Relaxed structures: P-3m1 Ni2In3(0001) on R-3m Y2C(0001)

3 cells of Ni2In3(0001) on 4 of Y2C(0001), with [01-10] along [1-210]; the film is strained by −4.8% and −4.8% in the plane and +4.3% along its normal. The learned potential PET-MAD placed the film on the substrate, for up to three pairs of terminations. DFT then relaxed up to 6 Å on each side of the interface, with the rest of the substrate held and the rest of the film rigid, and the same atoms of each slab alone.

The interface (8 C, 27 In, 18 Ni and 16 Y atoms), relaxed in r2SCAN+rVV10:
69
Lattice="7.2204 0 0 -3.6102 6.253 0 0 0 40.32" pbc="T T F"
Y 0.017 2.097 7.028
Y 3.627 2.097 7.028
Y -1.788 5.223 7.028
Y 1.822 5.223 7.028
C 1.82 1.056 8.322
C 5.43 1.056 8.322
C 0.014 4.183 8.322
C 3.625 4.183 8.322
Y 0.02 0.013 9.707
Y 3.63 0.013 9.707
Y -1.785 3.139 9.707
Y 1.825 3.139 9.707
Y 1.777 1.028 13.108
Y 5.379 1.037 13.133
Y -0.031 4.144 13.134
Y 3.595 4.157 13.134
C 3.589 0.004 14.426
C 1.757 3.112 14.427
C 3.593 6.223 14.425
C 5.386 3.112 14.481
Y -0.06 1.956 15.823
Y 3.5 2.153 15.825
Y -1.721 5.224 15.828
Y 1.776 5.196 15.82
Ni 1.762 1.028 18.217
In 4.475 0.856 18.356
In 0.542 3.457 18.355
In 3.879 5.012 18.351
Ni 5.374 3.105 19.637
Ni 1.762 5.187 19.885
In -0.383 1.059 20.148
In 2.868 2.855 20.138
In -0.813 5.398 20.153
Ni 0.515 3.22 21.149
Ni 4.086 5.093 21.149
Ni 4.291 0.999 21.151
In 1.763 1.024 22.262
In 5.371 3.104 22.262
In 1.762 5.188 22.366
In 4.167 1.017 23.908
In 0.557 3.102 23.908
In 4.167 5.186 23.908
Ni 1.76 1.017 25.035
Ni 5.37 3.102 25.035
Ni 1.76 5.186 25.035
In 6.574 1.017 25.841
In 2.963 3.102 25.841
In -0.647 5.186 25.841
Ni 4.167 1.018 26.649
Ni 0.557 3.102 26.649
Ni 4.167 5.187 26.649
In 1.76 1.018 27.777
In 5.37 3.103 27.777
In 1.76 5.187 27.777
In 4.167 1.016 29.398
In 0.557 3.101 29.398
In 4.167 5.185 29.398
Ni 1.761 1.016 30.444
Ni 5.371 3.101 30.444
Ni 1.761 5.185 30.444
In 6.573 1.015 31.36
In 2.963 3.1 31.36
In -0.647 5.184 31.36
Ni 4.168 1.016 32.177
Ni 0.558 3.1 32.177
Ni 4.168 5.185 32.177
In 1.759 1.016 33.286
In 5.369 3.101 33.286
In 1.759 5.185 33.286

The strained slab of P-3m1 Ni2In3(0001) alone (27 In and 18 Ni atoms), relaxed in r2SCAN+rVV10:
45
Lattice="7.2204 0 0 -3.6102 6.253 0 0 0 28" pbc="T T F"
In 4.172 1.028 6.586
In 0.561 3.113 6.586
In 4.171 5.198 6.586
Ni 1.764 1.027 7.682
Ni 5.374 3.111 7.681
Ni 1.764 5.195 7.68
In 6.576 1.025 8.499
In 2.966 3.11 8.498
In -0.644 5.194 8.498
Ni 4.168 1.024 9.362
Ni 0.558 3.108 9.362
Ni 4.168 5.193 9.362
In 1.763 1.026 10.44
In 5.373 3.111 10.44
In 1.763 5.195 10.44
In 4.166 1.022 12.066
In 0.556 3.106 12.066
In 4.166 5.19 12.066
Ni 1.76 1.021 13.194
Ni 5.37 3.106 13.194
Ni 1.76 5.19 13.194
In 6.573 1.021 14
In 2.963 3.106 14
In -0.648 5.19 14
Ni 4.167 1.022 14.808
Ni 0.556 3.106 14.808
Ni 4.167 5.191 14.808
In 1.759 1.022 15.936
In 5.37 3.107 15.936
In 1.759 5.191 15.936
In 4.166 1.02 17.556
In 0.556 3.105 17.556
In 4.166 5.189 17.556
Ni 1.76 1.02 18.603
Ni 5.371 3.105 18.603
Ni 1.761 5.189 18.603
In 6.573 1.019 19.519
In 2.962 3.104 19.519
In -0.648 5.188 19.519
Ni 4.167 1.02 20.336
Ni 0.557 3.104 20.336
Ni 4.167 5.189 20.336
In 1.759 1.02 21.445
In 5.369 3.105 21.445
In 1.759 5.189 21.445
